Relaxed surfaces of CoCr2O4 (Fd-3m)

Miller indices refer to the conventional cell with roughly a = 8.3 Å. A slab's termination, or an adsorbate's site, needn't be the most stable one. Unless it was free, the lattice is the bulk crystal's, which may come from another functional.

A (100) slab (8 Co, 16 Cr and 32 O atoms, net moment 24 μB), relaxed in RPBE:
56
Lattice="8.4435 0 0 0 8.4435 0 0 0 22.7235" pbc="T T F"
Co 1.055 7.388 7.734
O 8.27 0.174 8.181
O 1.962 2.245 8.167
O 0.149 4.088 8.167
O 2.284 6.159 8.181
O 6.199 6.482 8.167
O 4.356 8.294 8.167
Cr 6.236 0.009 8.313
O 6.479 1.964 8.345
Cr 8.434 2.208 8.313
Cr 2.12 4.125 8.313
O 4.075 4.369 8.345
Cr 4.319 6.323 8.313
Co 3.137 1.026 9.1
Co 7.418 5.307 9.1
O 6.44 0.097 10.233
O 8.347 2.003 10.233
O 2.208 4.329 10.233
O 4.114 6.236 10.233
Cr 6.319 2.125 10.285
Cr 4.236 4.208 10.285
Cr 2.104 6.339 10.334
Cr 0.007 8.437 10.334
O 4.311 2.2 10.41
O 6.244 4.133 10.41
O 0.101 6.434 10.404
O 2.01 8.342 10.404
Co 1.055 3.166 11.362
Co 5.277 7.388 11.362
O 6.232 2.212 12.32
O 4.323 4.121 12.32
O 2.022 6.422 12.313
O 0.089 8.355 12.313
Cr 4.228 2.118 12.39
Cr 6.326 4.215 12.39
Cr 0.014 6.346 12.439
Cr 2.097 8.43 12.439
O 4.125 0.108 12.491
O 2.219 2.014 12.491
O 8.336 4.319 12.491
O 6.429 6.225 12.491
Co 7.359 1.085 13.623
Co 3.196 5.248 13.623
O 2.258 0.147 14.379
Cr 2.014 2.102 14.411
Cr 0.097 4.231 14.411
O 8.297 6.186 14.379
Cr 6.342 6.43 14.411
Cr 4.212 8.347 14.411
O 4.048 1.937 14.543
O 6.506 4.395 14.543
O 0.134 2.26 14.557
O 1.977 4.073 14.557
O 4.371 6.466 14.557
O 6.184 8.31 14.557
Co 5.277 3.166 14.989

A (100) slab with O added as an adsorbate (8 Co, 16 Cr and 33 O atoms, net moment 22 μB), relaxed in RPBE with the first 29 atoms held:
57
Lattice="8.4435 0 0 0 8.4435 0 0 0 22.7235" pbc="T T F"
Co 1.055 7.388 6.484
O 8.27 0.174 6.931
O 1.962 2.245 6.917
O 0.149 4.088 6.917
O 2.284 6.159 6.931
O 6.199 6.482 6.917
O 4.356 8.294 6.917
Cr 6.236 0.009 7.063
O 6.479 1.964 7.095
Cr 8.434 2.208 7.063
Cr 2.12 4.125 7.063
O 4.075 4.369 7.095
Cr 4.319 6.323 7.063
Co 3.137 1.026 7.85
Co 7.418 5.307 7.85
O 6.44 0.097 8.983
O 8.347 2.003 8.983
Cr 6.319 2.125 9.035
Cr 4.236 4.208 9.035
O 2.208 4.329 8.983
O 4.114 6.236 8.983
Cr 2.104 6.339 9.084
Cr 0.007 8.437 9.084
O 4.311 2.2 9.16
O 6.244 4.133 9.16
O 0.101 6.434 9.154
O 2.01 8.342 9.154
Co 1.055 3.166 10.112
Co 5.277 7.388 10.112
O 1.971 6.453 11.028
Cr 4.243 2.108 11.141
O 6.236 2.21 11.089
O 4.323 4.114 11.068
Cr 6.332 4.282 11.134
O 6.45 6.207 11.079
O 0.086 8.361 11.055
O 4.127 0.099 11.226
O 8.341 4.328 11.239
Cr 8.399 6.361 11.173
Cr 2.102 8.395 11.185
O 2.228 2.013 11.251
Co 7.401 1.048 12.319
Co 3.49 4.95 12.702
O 2.3 0.102 13.13
O 8.247 6.188 13.124
Cr 4.273 8.319 13.131
Cr 2.034 2.042 13.169
Cr 0.084 4.207 13.15
O 6.481 4.43 13.229
O 4.089 1.914 13.276
O 0.137 2.242 13.274
O 4.514 6.431 13.332
O 6.246 8.233 13.252
O 1.977 4.029 13.355
Co 4.984 3.452 13.707
Cr 6.443 6.42 13.702
O 6.544 6.379 15.281

A (100) slab (8 Co, 16 Cr and 32 O atoms, net moment 24 μB), relaxed in RPBE with the first 29 atoms held:
56
Lattice="8.4435 0 0 0 8.4435 0 0 0 22.7235" pbc="T T F"
Co 1.055 7.388 6.484
O 8.27 0.174 6.931
O 1.962 2.245 6.917
O 0.149 4.088 6.917
O 2.284 6.159 6.931
O 6.199 6.482 6.917
O 4.356 8.294 6.917
Cr 6.236 0.009 7.063
O 6.479 1.964 7.095
Cr 8.434 2.208 7.063
Cr 2.12 4.125 7.063
O 4.075 4.369 7.095
Cr 4.319 6.323 7.063
Co 3.137 1.026 7.85
Co 7.418 5.307 7.85
O 6.44 0.097 8.983
O 8.347 2.003 8.983
Cr 6.319 2.125 9.035
Cr 4.236 4.208 9.035
O 2.208 4.329 8.983
O 4.114 6.236 8.983
Cr 2.104 6.339 9.084
Cr 0.007 8.437 9.084
O 4.311 2.2 9.16
O 6.244 4.133 9.16
O 0.101 6.434 9.154
O 2.01 8.342 9.154
Co 1.055 3.166 10.112
Co 5.277 7.388 10.112
O 1.993 6.45 11.025
Cr 4.231 2.103 11.142
O 6.237 2.207 11.081
O 4.33 4.113 11.071
Cr 6.34 4.212 11.142
O 0.089 8.355 11.059
O 4.127 0.098 11.245
O 8.346 4.317 11.245
Cr 0.038 6.341 11.184
Cr 2.102 8.406 11.184
O 2.224 2.016 11.252
O 6.428 6.22 11.252
Co 7.391 1.053 12.335
Co 3.504 4.94 12.727
O 2.266 0.118 13.133
O 8.326 6.178 13.133
Cr 2.016 2.048 13.173
Cr 0.102 4.212 13.166
Cr 6.396 6.428 13.173
Cr 4.232 8.342 13.165
O 4.054 1.923 13.297
O 0.131 2.24 13.295
O 6.521 4.39 13.297
O 6.204 8.312 13.296
O 1.983 4.027 13.384
O 4.417 6.46 13.382
Co 5.016 3.427 13.67

A (100) slab with CO added as an adsorbate (1 C, 8 Co, 16 Cr and 33 O atoms, net moment 24 μB), relaxed in RPBE with the first 29 atoms held:
58
Lattice="8.4435 0 0 0 8.4435 0 0 0 22.7235" pbc="T T F"
Co 1.055 7.388 6.484
O 8.27 0.174 6.931
O 1.962 2.245 6.917
O 0.149 4.088 6.917
O 2.284 6.159 6.931
O 6.199 6.482 6.917
O 4.356 8.294 6.917
Cr 6.236 0.009 7.063
O 6.479 1.964 7.095
Cr 8.434 2.208 7.063
Cr 2.12 4.125 7.063
O 4.075 4.369 7.095
Cr 4.319 6.323 7.063
Co 3.137 1.026 7.85
Co 7.418 5.307 7.85
O 6.44 0.097 8.983
O 8.347 2.003 8.983
Cr 6.319 2.125 9.035
Cr 4.236 4.208 9.035
O 2.208 4.329 8.983
O 4.114 6.236 8.983
Cr 2.104 6.339 9.084
Cr 0.007 8.437 9.084
O 4.311 2.2 9.16
O 6.244 4.133 9.16
O 0.101 6.434 9.154
O 2.01 8.342 9.154
Co 1.055 3.166 10.112
Co 5.277 7.388 10.112
O 6.237 2.207 11.084
O 4.321 4.123 11.079
O 2.015 6.428 11.065
O 0.091 8.353 11.067
O 4.126 0.106 11.232
O 2.22 2.017 11.235
Cr 4.239 2.126 11.155
Cr 6.318 4.205 11.155
O 8.337 4.318 11.232
O 6.426 6.223 11.234
Cr 0.003 6.342 11.194
Cr 2.101 8.441 11.194
Co 3.166 5.277 12.337
Co 7.379 1.064 12.401
O 2.291 0.18 13.137
O 8.263 6.153 13.137
O 4.106 1.991 13.174
Cr 2.062 2.134 13.156
Cr 0.08 4.209 13.151
O 6.452 4.338 13.174
Cr 6.309 6.382 13.156
Cr 4.235 8.363 13.151
O 0.155 2.249 13.3
O 1.975 4.095 13.284
O 4.348 6.469 13.284
O 6.194 8.288 13.299
Co 5.603 2.84 14.035
C 5.706 2.733 15.81
O 5.736 2.7 16.973
